Crystal record: ZrOHCl (Pmm2)

This crystal was built from TiOHCl (Pmm2; itself a randomly generated crystal) by replacing Ti by Zr.

How was it computed?
GPAW relaxed the cell in PBE, with GPAW's PBE PAW data sets, plane waves to 800 eV, Gaussian smearing of 0.1 eV. A copy was also relaxed with MS2 (VASP).

Computing times, on virtual CPUs of a shared server
Method | k-points | One run
PBE (GPAW) | 12×12×6 | 3.2 min on 4 CPUs
MS2 (VASP) | 12×12×6 | not given
One run is the wall time to compute the 4-atom cell from scratch, at fixed geometry with those k-points, plus any analysis of its bands, orbitals and charges, which differs between methods.

The density of states is a broadened average over interpolated bands, and can be 20% or more from the value at the Fermi level itself. The Fermi velocity is from interpolated bands, which at times puts it 10 to 20% too low.

Where are the atoms?
{"space_group": "Pmm2 (No. 25)", "abc_angstrom": [3.094, 3.309, 5.577], "angles": [90, 90, 90], "sites": [["H", "1a", 0, 0, 0.6754], ["O", "1a", 0, 0, 0.4978], ["Cl", "1c", 0.5, 0, 0.0093], ["Zr", "1d", 0.5, 0.5, 0.3535]]}

What does the calculation predict?
Property | Method and value
Formation energy (eV/atom) | PBE gives −1.275
Volume per atom (Å³) | PBE gives 14.27, MS2 gives 13.87
Density of states at E_F (states/eV per atom) | PBE gives 0.58, MS2 gives 0.48
Mean Fermi velocity (10⁵ m/s) | PBE gives 2.2, MS2 gives 2.3

It has no band gap in PBE, and the states at the Fermi level are mainly Zr d. The machine-learned potential SevenNet-0 has no result, as it relaxes the crystal to another structure.